Relaxed structures from a DFT study of cyclo[CH(O)CHCHCHCH] adsorbed on Mo(111)

They can include metastable forms and reference structures, such as a clean host or a free molecule. Learned potentials proposed many of the starting structures, and made any amorphous part.

A slab (C5H5Mo84O), relaxed in rev-vdW-DF2 with the first 42 atoms held:
95
Lattice="11.7814 0 0 -5.8907 10.203 0 0 0 27.5" pbc="T T F"
Mo 9.257 0.486 6
Mo 1.683 1.943 6
Mo 5.891 3.401 6
Mo -1.683 4.859 6
Mo 2.525 6.316 6
Mo 6.732 7.774 6
Mo -0.841 9.231 6
Mo 6.732 0.972 6.909
Mo -0.841 2.429 6.909
Mo 3.366 3.887 6.909
Mo 7.574 5.344 6.909
Mo 0 6.802 6.909
Mo 4.208 8.26 6.909
Mo -3.366 9.717 6.909
Mo 0 0 7.818
Mo 4.208 1.458 7.818
Mo 8.415 2.915 7.818
Mo 0.842 4.373 7.818
Mo 5.049 5.83 7.818
Mo -2.525 7.288 7.818
Mo 1.683 8.745 7.818
Mo 9.257 0.486 8.727
Mo 1.683 1.943 8.727
Mo 5.891 3.401 8.727
Mo -1.683 4.859 8.727
Mo 2.525 6.316 8.727
Mo 6.732 7.774 8.727
Mo -0.841 9.231 8.727
Mo 6.732 0.972 9.636
Mo -0.841 2.429 9.636
Mo 3.366 3.887 9.636
Mo 7.574 5.344 9.636
Mo 0 6.802 9.636
Mo 4.208 8.26 9.636
Mo -3.366 9.717 9.636
Mo 0 0 10.545
Mo 4.208 1.458 10.545
Mo 8.415 2.915 10.545
Mo 0.842 4.373 10.545
Mo 5.049 5.83 10.545
Mo -2.525 7.288 10.545
Mo 1.683 8.745 10.545
Mo 9.263 0.48 11.466
Mo 1.683 1.945 11.472
Mo 5.89 3.396 11.463
Mo -1.687 4.862 11.462
Mo 2.518 6.312 11.46
Mo 6.738 7.78 11.463
Mo -0.841 9.236 11.474
Mo 6.734 0.958 12.399
Mo -0.842 2.425 12.392
Mo 3.37 3.87 12.379
Mo 7.57 5.344 12.385
Mo -0.014 6.793 12.392
Mo 4.213 8.26 12.383
Mo -3.36 9.72 12.395
Mo 4.194 1.494 13.316
Mo 8.407 2.912 13.293
Mo 0.829 4.369 13.292
Mo 5.045 5.815 13.258
Mo -2.512 7.287 13.299
Mo 1.684 8.745 13.296
Mo 5.882 10.189 13.302
Mo 2.541 6.288 14.125
Mo 5.884 3.416 14.231
Mo 9.247 0.476 14.275
Mo 1.664 1.963 14.282
Mo -1.689 4.866 14.271
Mo 6.726 7.763 14.254
Mo -0.819 9.227 14.283
Mo 6.736 0.992 15.033
Mo -0.875 2.412 15.019
Mo 7.558 5.338 15.016
Mo -3.356 9.723 15.017
Mo 0.009 6.798 15.103
Mo 4.215 8.232 15.076
Mo 3.326 3.945 15.159
Mo 0.029 -0.001 15.747
Mo 8.409 2.915 15.748
Mo -2.573 7.289 15.748
Mo 4.207 1.423 15.755
Mo 0.759 4.31 15.768
Mo 5.081 5.856 15.842
Mo 1.708 8.753 15.763
O 1.226 7.078 16.918
C 2.403 4.824 17.253
C 3.844 4.544 17.513
C 3.67 6.895 17.54
C 2.239 6.334 17.617
H 4.173 3.59 17.932
H 1.76 4.152 17.879
C 4.515 5.77 17.905
H 3.859 7.847 18.046
H 5.413 5.809 18.526
H 1.926 6.375 18.683

A slab (C5H5Mo84O), relaxed in rev-vdW-DF2 with the first 42 atoms held:
95
Lattice="11.7814 0 0 -5.8907 10.203 0 0 0 27.5" pbc="T T F"
Mo 9.257 0.486 6
Mo 1.683 1.943 6
Mo 5.891 3.401 6
Mo -1.683 4.859 6
Mo 2.525 6.316 6
Mo 6.732 7.774 6
Mo -0.841 9.231 6
Mo 6.732 0.972 6.909
Mo -0.841 2.429 6.909
Mo 3.366 3.887 6.909
Mo 7.574 5.344 6.909
Mo 0 6.802 6.909
Mo 4.208 8.26 6.909
Mo -3.366 9.717 6.909
Mo 0 0 7.818
Mo 4.208 1.458 7.818
Mo 8.415 2.915 7.818
Mo 0.842 4.373 7.818
Mo 5.049 5.83 7.818
Mo -2.525 7.288 7.818
Mo 1.683 8.745 7.818
Mo 9.257 0.486 8.727
Mo 1.683 1.943 8.727
Mo 5.891 3.401 8.727
Mo -1.683 4.859 8.727
Mo 2.525 6.316 8.727
Mo 6.732 7.774 8.727
Mo -0.841 9.231 8.727
Mo 6.732 0.972 9.636
Mo -0.841 2.429 9.636
Mo 3.366 3.887 9.636
Mo 7.574 5.344 9.636
Mo 0 6.802 9.636
Mo 4.208 8.26 9.636
Mo -3.366 9.717 9.636
Mo 0 0 10.545
Mo 4.208 1.458 10.545
Mo 8.415 2.915 10.545
Mo 0.842 4.373 10.545
Mo 5.049 5.83 10.545
Mo -2.525 7.288 10.545
Mo 1.683 8.745 10.545
Mo 9.261 0.483 11.467
Mo 1.681 1.937 11.468
Mo 5.887 3.401 11.466
Mo -1.684 4.855 11.453
Mo 2.525 6.318 11.463
Mo 6.725 7.778 11.471
Mo -0.838 9.233 11.466
Mo 6.731 0.968 12.401
Mo -0.842 2.423 12.37
Mo 3.36 3.884 12.396
Mo 7.572 5.333 12.383
Mo 0.002 6.791 12.382
Mo 4.211 8.264 12.393
Mo -3.369 9.707 12.406
Mo -2.529 7.29 13.249
Mo -0.011 0.034 13.32
Mo 4.201 1.451 13.301
Mo 8.428 2.905 13.269
Mo 0.83 4.351 13.269
Mo 5.049 5.829 13.291
Mo 1.67 8.742 13.295
Mo 5.885 3.38 14.249
Mo -1.686 4.84 14.19
Mo 2.529 6.301 14.247
Mo 9.232 0.508 14.254
Mo 1.679 1.968 14.251
Mo 6.756 7.779 14.275
Mo -0.874 9.209 14.265
Mo 6.725 0.962 15.026
Mo 3.359 3.885 15.024
Mo 7.576 5.343 15.01
Mo -0.015 6.791 15.011
Mo 4.197 8.266 15.006
Mo -3.373 9.714 15.04
Mo -0.865 2.474 15.168
Mo 4.213 1.451 15.746
Mo 5.028 5.833 15.734
Mo 1.686 8.731 15.739
Mo 8.388 2.995 15.825
Mo 0.79 4.462 15.827
Mo 5.902 10.129 15.76
Mo -2.502 7.166 15.851
C 10.068 2.667 17.459
C -0.319 3.153 17.461
O -2.187 6.271 17.502
C 9.159 3.801 17.696
C -0.313 4.606 17.7
H 9.87 1.672 17.871
H 0.456 2.497 17.869
C -1.756 5.031 18.041
H 8.304 3.621 18.369
H 0.468 4.996 18.374
H -1.808 5.175 19.141

A slab (C5H5Mo84O), relaxed in rev-vdW-DF2 with the first 42 atoms held:
95
Lattice="11.7814 0 0 -5.8907 10.203 0 0 0 27.5" pbc="T T F"
Mo 9.257 0.486 6
Mo 1.683 1.943 6
Mo 5.891 3.401 6
Mo -1.683 4.859 6
Mo 2.525 6.316 6
Mo 6.732 7.774 6
Mo -0.841 9.231 6
Mo 6.732 0.972 6.909
Mo -0.841 2.429 6.909
Mo 3.366 3.887 6.909
Mo 7.574 5.344 6.909
Mo 0 6.802 6.909
Mo 4.208 8.26 6.909
Mo -3.366 9.717 6.909
Mo 0 0 7.818
Mo 4.208 1.458 7.818
Mo 8.415 2.915 7.818
Mo 0.842 4.373 7.818
Mo 5.049 5.83 7.818
Mo -2.525 7.288 7.818
Mo 1.683 8.745 7.818
Mo 9.257 0.486 8.727
Mo 1.683 1.943 8.727
Mo 5.891 3.401 8.727
Mo -1.683 4.859 8.727
Mo 2.525 6.316 8.727
Mo 6.732 7.774 8.727
Mo -0.841 9.231 8.727
Mo 6.732 0.972 9.636
Mo -0.841 2.429 9.636
Mo 3.366 3.887 9.636
Mo 7.574 5.344 9.636
Mo 0 6.802 9.636
Mo 4.208 8.26 9.636
Mo -3.366 9.717 9.636
Mo 0 0 10.545
Mo 4.208 1.458 10.545
Mo 8.415 2.915 10.545
Mo 0.842 4.373 10.545
Mo 5.049 5.83 10.545
Mo -2.525 7.288 10.545
Mo 1.683 8.745 10.545
Mo 9.254 0.483 11.473
Mo 1.683 1.94 11.463
Mo 5.892 3.4 11.463
Mo -1.681 4.86 11.459
Mo 2.525 6.321 11.462
Mo 6.725 7.78 11.466
Mo -0.839 9.226 11.47
Mo 6.735 0.964 12.405
Mo -0.837 2.422 12.37
Mo 3.366 3.888 12.383
Mo 7.572 5.342 12.378
Mo 0.01 6.793 12.397
Mo 4.198 8.263 12.39
Mo -3.365 9.705 12.392
Mo -0.022 0.038 13.312
Mo 4.212 1.453 13.296
Mo 8.432 2.91 13.287
Mo 0.835 4.368 13.268
Mo 5.043 5.827 13.287
Mo -2.522 7.292 13.289
Mo 1.653 8.722 13.314
Mo 1.694 1.949 14.22
Mo 5.899 3.389 14.246
Mo -1.658 4.831 14.164
Mo 9.225 0.511 14.273
Mo 2.492 6.299 14.266
Mo 6.699 7.791 14.255
Mo -0.86 9.194 14.272
Mo 6.719 0.964 15.036
Mo 3.38 3.882 15.01
Mo 7.561 5.364 15.005
Mo 4.183 8.267 15.008
Mo -3.39 9.726 15.019
Mo -0.835 2.46 15.157
Mo -0.036 6.761 15.157
Mo 4.228 1.453 15.743
Mo 5.032 5.84 15.736
Mo 8.43 3.039 15.808
Mo 0.931 4.333 15.828
Mo -2.642 7.273 15.77
Mo 1.703 8.746 15.761
Mo 5.903 10.135 15.762
O -1.22 6.419 16.963
C 10.054 2.866 17.442
C -0.262 3.044 17.471
C -2.391 4.165 17.564
C 0.02 4.457 17.762
C -1.293 5.227 17.822
H 9.639 1.962 17.908
H 0.36 2.247 17.889
H 8.53 4.222 18.245
H 0.803 4.7 18.493
H -1.465 5.661 18.825

A slab (C5H5Mo84O), relaxed in rev-vdW-DF2 with the first 42 atoms held:
95
Lattice="11.7814 0 0 -5.8907 10.203 0 0 0 27.5" pbc="T T F"
Mo 9.257 0.486 6
Mo 1.683 1.943 6
Mo 5.891 3.401 6
Mo -1.683 4.859 6
Mo 2.525 6.316 6
Mo 6.732 7.774 6
Mo -0.841 9.231 6
Mo 6.732 0.972 6.909
Mo -0.841 2.429 6.909
Mo 3.366 3.887 6.909
Mo 7.574 5.344 6.909
Mo 0 6.802 6.909
Mo 4.208 8.26 6.909
Mo -3.366 9.717 6.909
Mo 0 0 7.818
Mo 4.208 1.458 7.818
Mo 8.415 2.915 7.818
Mo 0.842 4.373 7.818
Mo 5.049 5.83 7.818
Mo -2.525 7.288 7.818
Mo 1.683 8.745 7.818
Mo 9.257 0.486 8.727
Mo 1.683 1.943 8.727
Mo 5.891 3.401 8.727
Mo -1.683 4.859 8.727
Mo 2.525 6.316 8.727
Mo 6.732 7.774 8.727
Mo -0.841 9.231 8.727
Mo 6.732 0.972 9.636
Mo -0.841 2.429 9.636
Mo 3.366 3.887 9.636
Mo 7.574 5.344 9.636
Mo 0 6.802 9.636
Mo 4.208 8.26 9.636
Mo -3.366 9.717 9.636
Mo 0 0 10.545
Mo 4.208 1.458 10.545
Mo 8.415 2.915 10.545
Mo 0.842 4.373 10.545
Mo 5.049 5.83 10.545
Mo -2.525 7.288 10.545
Mo 1.683 8.745 10.545
Mo 9.26 0.488 11.47
Mo 1.679 1.942 11.467
Mo 5.89 3.403 11.46
Mo -1.686 4.854 11.457
Mo 2.526 6.319 11.463
Mo 6.731 7.785 11.47
Mo -0.84 9.227 11.47
Mo 6.737 0.963 12.394
Mo -0.842 2.419 12.406
Mo 3.364 3.885 12.378
Mo 7.566 5.354 12.361
Mo -0.002 6.794 12.392
Mo 4.215 8.262 12.388
Mo -3.371 9.712 12.406
Mo -0.014 0.037 13.325
Mo 4.205 1.441 13.292
Mo 8.409 2.92 13.294
Mo 0.838 4.355 13.277
Mo 5.066 5.841 13.291
Mo -2.531 7.274 13.286
Mo 1.667 8.734 13.303
Mo 5.883 3.405 14.205
Mo -1.694 4.845 14.168
Mo 2.547 6.318 14.245
Mo 9.251 0.491 14.267
Mo 1.665 1.959 14.264
Mo 6.769 7.774 14.283
Mo -0.88 9.204 14.273
Mo 6.726 0.972 15.01
Mo 3.41 3.875 14.994
Mo 4.212 8.262 15.012
Mo -3.381 9.74 15.038
Mo 7.569 5.338 15.076
Mo 0.008 6.773 15.064
Mo -0.91 2.487 15.204
Mo 4.209 1.457 15.741
Mo 1.707 8.751 15.745
Mo 8.365 2.907 15.796
Mo 0.924 4.43 15.758
Mo 4.984 5.856 15.755
Mo -2.481 7.23 15.811
Mo 5.884 10.175 15.767
O 7.843 4.518 17.035
C -1.809 3.348 17.408
C -1.816 5.839 17.445
C -0.415 3.855 17.471
C -0.413 5.318 17.472
C 9.096 4.599 17.749
H 9.789 2.494 18.082
H 0.333 3.315 18.07
H 0.335 5.841 18.078
H -1.951 6.635 18.215
H 8.829 4.569 18.826
